Relaxed point defects in AlGeSrLaO6 (R3)

Each is one defect in a periodic cell, named by the atoms that it adds and removes. Nearby atoms may have rearranged, and its site needn't be the most stable one. Unless it was free, the lattice is the bulk crystal's, which may come from another functional.

One interstitial Cu atom (Al8CuGe8La8O48Sr8, charge +1), loosely relaxed in r2SCAN:
81
Lattice="-5.373 3.1021 8.7669 -5.373 -3.1021 -8.7669 0 -6.2042 8.7669" pbc="T T T"
Sr -5.37 -3.116 -5.485
O -4.075 -2.298 -3.37
O -5.421 -4.664 -3.301
O -6.783 -2.385 -3.234
Ge -5.378 -3.125 -2.237
Sr -2.372 -1.385 -1.36
O -3.917 -3.915 -1.27
O -5.366 -1.505 -1.195
Sr -5.358 -6.212 -1.12
Sr -8.039 -1.559 -1.116
O -6.628 -3.898 -1.001
Cu -4.079 -2.341 0.037
O -4.133 -5.388 1.036
O -6.773 -0.799 1.037
O -1.402 -0.758 0.994
O -5.417 -7.769 1.078
O -8.13 -3.14 1.125
O -2.622 -3.128 1.116
O -9.473 -0.829 1.137
O -6.833 -5.503 1.188
O -4.047 -0.685 1.194
La -5.733 -3.348 1.369
Ge -5.368 -6.272 2.195
Ge -8.095 -1.533 2.193
Ge -2.659 -1.547 2.211
O -3.94 -6.98 3.176
O -1.258 -2.32 3.193
O -8.032 0.009 3.249
Sr -8.113 -4.702 3.337
O -5.381 -4.698 3.333
Sr -2.684 -4.657 3.266
O -3.972 -2.36 3.335
O -6.702 -2.321 3.281
Sr -5.365 -0.01 3.273
O -2.621 -0.024 3.296
O -6.621 -7.025 3.375
O -9.342 -2.328 3.364
Al -5.359 -3.113 4.436
Al -2.668 1.524 4.371
O -2.684 -6.189 5.417
O -6.78 -3.856 5.439
O -1.416 -3.83 5.392
O -4.073 0.786 5.393
O -8.094 -6.217 5.468
La -5.349 -6.22 5.48
O -9.465 -3.934 5.523
O -4.089 -3.926 5.534
La -8.043 -1.572 5.464
O -5.38 -1.571 5.478
La -2.667 -1.561 5.456
O -6.732 0.711 5.457
Ge -2.667 -4.639 6.545
Ge -5.329 -0.023 6.541
Ge -8.048 -4.66 6.577
O -1.211 -5.401 7.531
O -6.635 -5.424 7.583
O -3.936 -0.768 7.571
O -5.299 1.557 7.62
O -3.916 -5.463 7.726
O -8.022 -3.114 7.673
Sr -5.373 -3.117 7.655
O -2.64 -3.119 7.659
O -6.622 -0.771 7.723
O -9.298 -5.441 7.757
Al -2.731 -1.596 8.729
Al -10.707 -6.199 8.754
Al -5.384 -6.184 8.755
Al -8.042 -1.586 8.754
La -8.037 -4.66 9.841
O -5.435 -4.656 9.831
O -4.121 -2.31 9.77
La -2.683 -4.683 9.854
O -6.791 -2.374 9.908
La -5.385 -0.015 9.851
Ge -5.371 -3.115 10.928
O -3.948 -3.881 11.951
O -5.335 -1.565 12.04
O -6.629 -3.894 12.096
Al -8.046 -4.658 13.095
Al -5.375 -0.001 13.138
La -5.31 -3.096 14.18

One interstitial Cu atom (Al8CuGe8La8O48Sr8, charge +3), loosely relaxed in r2SCAN:
81
Lattice="-5.373 3.1021 8.7669 -5.373 -3.1021 -8.7669 0 -6.2042 8.7669" pbc="T T T"
Sr -5.36 -3.089 -5.479
Al -2.698 -1.586 -4.364
O -5.419 -4.682 -3.273
O -3.975 -2.454 -3.275
O -6.68 -2.325 -3.324
Ge -5.366 -3.105 -2.195
Sr -7.975 -1.508 -1.162
O -5.356 -1.509 -1.161
Sr -5.376 -6.203 -1.097
O -6.711 -3.842 -1.104
Sr -2.687 -1.54 -1.115
O -4.063 -3.853 -1.015
Al -2.726 -4.671 -0.071
Al -5.376 -9.239 -0.022
Al -8.002 -4.692 -0.021
O -6.678 -5.445 1.048
O -9.315 -0.733 1.019
O -5.372 -7.778 1.127
O -8.002 -3.111 1.102
La -5.409 -3.117 1.108
O -6.662 -0.83 1.1
O -4.012 -0.822 1.055
O -1.307 -0.838 1.095
O -3.974 -5.487 1.158
O -2.643 -3.161 1.164
Ge -5.403 -6.226 2.194
Cu -1.365 -3.897 2.211
Ge -8.003 -1.516 2.22
Ge -2.726 -1.473 2.186
O -6.782 -6.96 3.247
O -8.035 0.058 3.224
Sr -8.036 -4.65 3.288
O -5.443 -4.636 3.267
O -1.357 -2.414 3.255
O -9.405 -2.274 3.258
O -6.73 -2.296 3.336
O -4.011 -2.33 3.29
Sr -5.375 -0.005 3.294
O -2.661 0.007 3.266
O -4.138 -7.026 3.387
Sr -3.068 -4.874 3.593
Al -8.056 -7.752 4.386
Al -10.698 -3.076 4.447
Al -5.408 -3.09 4.403
O -1.357 -3.956 5.441
O -9.395 -3.9 5.432
O -6.68 0.786 5.426
O -8.057 -6.219 5.509
La -5.452 -6.236 5.541
O -6.728 -3.893 5.492
O -4.079 -3.888 5.528
O -5.379 -1.566 5.494
La -2.708 -1.552 5.514
La -8.035 -1.547 5.467
O -3.997 0.724 5.463
O -2.742 -6.265 5.566
Ge -5.378 0 6.51
Ge -2.697 -4.66 6.61
Ge -8.062 -4.648 6.576
O -2.66 -3.074 7.625
O -3.993 -0.764 7.645
O -5.321 1.608 7.593
O -9.425 -5.364 7.655
O -6.743 -5.408 7.713
O -4.031 -5.377 7.729
O -1.364 -5.411 7.71
O -8.043 -3.069 7.652
Sr -5.36 -3.1 7.655
O -6.713 -0.719 7.658
Al -5.371 -6.205 8.763
La -4.978 0.247 9.544
La -2.649 -4.637 9.837
La -8.086 -4.675 9.866
O -5.418 -4.67 9.894
O -3.998 -2.378 9.866
O -6.681 -2.236 9.879
Ge -5.322 -3.181 10.96
O -6.768 -3.775 12.041
O -5.397 -1.487 11.973
O -4.077 -3.847 12.13
La -5.39 -3.113 14.276

One interstitial Cu atom (Al8CuGe8La8O48Sr8, charge -1), loosely relaxed in r2SCAN:
81
Lattice="-5.373 3.1021 8.7669 -5.373 -3.1021 -8.7669 0 -6.2042 8.7669" pbc="T T T"
Sr -5.39 -3.137 -5.502
O -5.522 -4.621 -3.378
O -3.982 -2.403 -3.28
O -6.648 -2.189 -3.239
Ge -5.345 -3.156 -2.206
O -4.03 -4.221 -1.404
Sr -5.398 -6.225 -1.089
O -6.702 -3.88 -1.111
Sr -7.983 -1.583 -1.146
O -5.24 -1.634 -1.036
Sr -2.652 -1.551 -1.044
Al -8.006 -4.669 -0.023
O -3.284 -3.22 0.631
O -8.052 -3.07 1.045
O -1.007 -0.839 1.038
O -9.182 -0.651 1.006
O -5.445 -7.743 1.117
O -3.979 -5.616 1.092
O -6.669 -5.352 1.118
O -4.001 -0.372 1.087
La -5.404 -3.108 1.177
O -6.581 -0.834 1.179
Cu -1.82 -3.403 1.887
Ge -5.365 -6.219 2.204
Ge -8.007 -1.522 2.205
Ge -2.785 -1.378 2.184
O -9.472 -2.275 3.179
O -4.074 -7.062 3.331
O -6.744 -6.9 3.3
Sr -8.056 -4.666 3.293
O -5.302 -4.681 3.317
O -6.837 -2.434 3.345
O -4.252 -2.228 3.346
O -8.001 -0.01 3.313
Sr -5.378 0.037 3.299
O -2.561 0.085 3.366
Sr -2.822 -4.851 3.562
O -1.422 -2.628 3.625
Al -8.056 -7.728 4.392
Al -10.698 -3.163 4.434
Al -5.399 -3.11 4.424
Al -8.067 1.51 4.414
La -2.654 -1.582 5.404
La -8.049 -1.531 5.439
O -3.985 0.678 5.445
La -5.367 -6.263 5.52
O -2.778 -6.258 5.544
O -8.193 -6.191 5.458
O -6.621 -4.015 5.521
O -3.93 -3.788 5.494
O -9.266 -3.711 5.497
O -5.498 -1.572 5.524
O -6.665 0.843 5.473
O -1.196 -4.103 5.646
Ge -5.36 -0.012 6.545
Ge -8.036 -4.664 6.58
Ge -2.679 -4.676 6.641
O -9.463 -5.317 7.622
O -4.139 -5.349 7.606
O -5.214 1.576 7.587
O -6.781 -5.601 7.655
O -7.862 -3.199 7.74
Sr -5.331 -3.06 7.679
O -2.627 -3.124 7.723
O -4.003 -0.813 7.651
O -6.707 -0.706 7.676
O -1.441 -5.516 7.768
Al -8.132 -1.628 8.638
Al -10.689 -6.135 8.733
Al -5.384 -6.164 8.764
La -5.057 0.183 9.667
O -5.583 -4.508 9.791
La -8.047 -4.629 9.901
La -2.653 -4.589 9.886
O -3.982 -2.324 9.878
O -6.705 -2.106 9.953
Ge -5.38 -3.044 10.971
O -4.063 -3.972 11.99
O -6.766 -3.831 12.071
O -5.222 -1.653 12.197
La -5.367 -3.146 14.25

One interstitial Cu atom (Al8CuGe8La8O48Sr8, atomic moments summing to 0.9 μB), loosely relaxed in r2SCAN:
81
Lattice="-5.373 3.1021 8.7669 -5.373 -3.1021 -8.7669 0 -6.2042 8.7669" pbc="T T T"
Sr -5.381 -3.12 -5.507
Al -5.366 -6.198 -4.347
O -3.998 -2.392 -3.331
O -6.672 -2.311 -3.341
O -5.379 -4.68 -3.242
Ge -5.377 -3.112 -2.211
Sr -2.85 -1.372 -1.388
O -5.365 -1.51 -1.184
Sr -5.382 -6.217 -1.121
O -4.081 -3.908 -1.109
O -6.76 -3.818 -1.117
Sr -8.026 -1.553 -1.122
Al -7.996 -4.692 -0.008
Cu -1.915 -2.431 0.591
O -3.968 -5.858 0.938
O -6.623 -5.405 1.027
O -9.221 -0.746 1.012
O -3.98 -0.666 0.97
O -8.018 -3.142 1.148
La -5.382 -3.074 1.067
O -6.598 -0.865 1.137
O -1.075 -0.809 1.057
O -5.5 -7.837 1.152
O -3.189 -3.602 1.239
Ge -5.351 -6.239 2.147
Ge -7.994 -1.525 2.211
Ge -2.776 -1.484 2.411
O -5.267 -4.608 3.173
O -8.007 0.042 3.243
O -2.647 0.144 3.24
O -4.08 -7.014 3.309
O -6.744 -6.866 3.302
Sr -8.005 -4.674 3.302
Sr -2.653 -4.665 3.31
O -9.43 -2.248 3.262
Sr -5.393 0.056 3.309
O -6.787 -2.343 3.387
O -4.17 -2.111 3.441
O -1.42 -2.325 3.532
Al -8.063 -7.732 4.396
Al -5.383 -3.089 4.409
La -5.386 -6.21 5.408
O -2.754 -6.18 5.424
O -6.612 -4.057 5.449
O -9.309 -3.846 5.411
O -3.946 -3.784 5.424
O -6.689 0.843 5.449
O -8.116 -6.247 5.542
O -1.236 -4.006 5.519
La -8.076 -1.511 5.482
La -2.683 -1.533 5.543
O -3.981 0.627 5.462
O -5.54 -1.579 5.643
Ge -2.686 -4.622 6.546
Ge -8.037 -4.648 6.561
Ge -5.389 0.036 6.613
O -7.924 -3.024 7.507
O -5.24 1.661 7.52
O -4.107 -5.343 7.573
O -2.649 -3.066 7.62
O -1.426 -5.46 7.683
O -6.787 -5.438 7.744
O -9.433 -5.284 7.666
Sr -5.35 -3.105 7.687
O -4.066 -0.778 7.758
O -6.797 -0.547 7.787
Al -10.685 -6.193 8.717
Al -5.371 -6.18 8.747
Al -8.12 -1.7 8.752
La -2.645 -4.718 9.835
O -6.622 -2.313 9.799
La -8.022 -4.71 9.864
O -5.386 -4.657 9.886
O -3.921 -2.403 9.893
La -5.027 -0.099 9.967
Ge -5.361 -3.108 10.95
O -6.745 -3.817 12.032
O -5.321 -1.502 12
O -4.09 -3.861 12.132
Al -8.063 -4.64 13.096
La -5.355 -3.094 14.23

One interstitial Cu atom (Al8CuGe8La8O48Sr8, charge +2, atomic moments summing to 0.9 μB), loosely relaxed in r2SCAN:
81
Lattice="-5.373 3.1021 8.7669 -5.373 -3.1021 -8.7669 0 -6.2042 8.7669" pbc="T T T"
Sr -5.361 -3.114 -5.488
O -5.367 -4.672 -3.283
O -4.072 -2.286 -3.332
O -6.774 -2.386 -3.242
Ge -5.4 -3.135 -2.25
Sr -2.309 -1.345 -1.406
O -3.94 -3.826 -1.169
Sr -5.365 -6.221 -1.113
Sr -8.051 -1.562 -1.108
O -5.339 -1.553 -1.117
O -6.634 -3.904 -1.01
Cu -4.002 -2.32 -0.032
O -4.13 -5.402 1.041
O -6.79 -0.78 1.045
O -1.427 -0.771 0.978
O -5.416 -7.784 1.092
O -8.127 -3.145 1.132
O -2.706 -3.114 1.088
O -9.485 -0.844 1.135
O -4.092 -0.839 1.133
O -6.825 -5.503 1.181
La -5.75 -3.349 1.38
Ge -5.366 -6.279 2.197
Ge -8.105 -1.53 2.196
Ge -2.648 -1.546 2.232
O -3.955 -6.976 3.2
O -1.257 -2.313 3.186
O -2.656 0.003 3.248
Sr -8.122 -4.701 3.344
O -5.389 -4.69 3.324
Sr -2.683 -4.663 3.27
O -6.701 -2.312 3.286
O -8.057 0.007 3.253
Sr -5.374 -0.013 3.28
O -6.63 -7.024 3.368
O -3.962 -2.353 3.351
O -9.341 -2.337 3.362
Al -5.361 -3.112 4.442
Al -2.672 1.532 4.37
O -2.661 -6.178 5.403
O -6.781 -3.854 5.442
O -1.421 -3.805 5.394
La -8.03 -1.559 5.449
O -6.718 0.703 5.435
O -4.059 0.768 5.394
O -8.082 -6.226 5.484
La -5.351 -6.21 5.465
O -9.467 -3.95 5.517
O -4.092 -3.939 5.532
O -5.374 -1.58 5.495
La -2.689 -1.568 5.477
Ge -2.663 -4.634 6.544
Ge -5.326 -0.021 6.543
Ge -8.048 -4.663 6.576
O -1.206 -5.387 7.534
O -6.626 -5.421 7.586
O -8.043 -3.084 7.637
O -3.948 -0.763 7.59
O -5.274 1.573 7.599
O -3.906 -5.489 7.721
Sr -5.37 -3.112 7.656
O -2.661 -3.116 7.657
O -6.639 -0.75 7.726
O -9.281 -5.43 7.773
Al -2.734 -1.597 8.728
Al -10.701 -6.196 8.752
Al -5.4 -6.166 8.757
Al -8.033 -1.614 8.758
O -5.382 -4.675 9.85
La -2.679 -4.672 9.839
O -4.117 -2.312 9.781
La -5.36 -0.009 9.838
La -8.046 -4.668 9.858
O -6.785 -2.376 9.892
Ge -5.371 -3.115 10.934
O -3.959 -3.866 11.974
O -5.355 -1.556 12.027
O -6.64 -3.904 12.074
Al -8.045 -4.66 13.092
Al -5.37 -0.006 13.137
La -5.293 -3.09 14.163
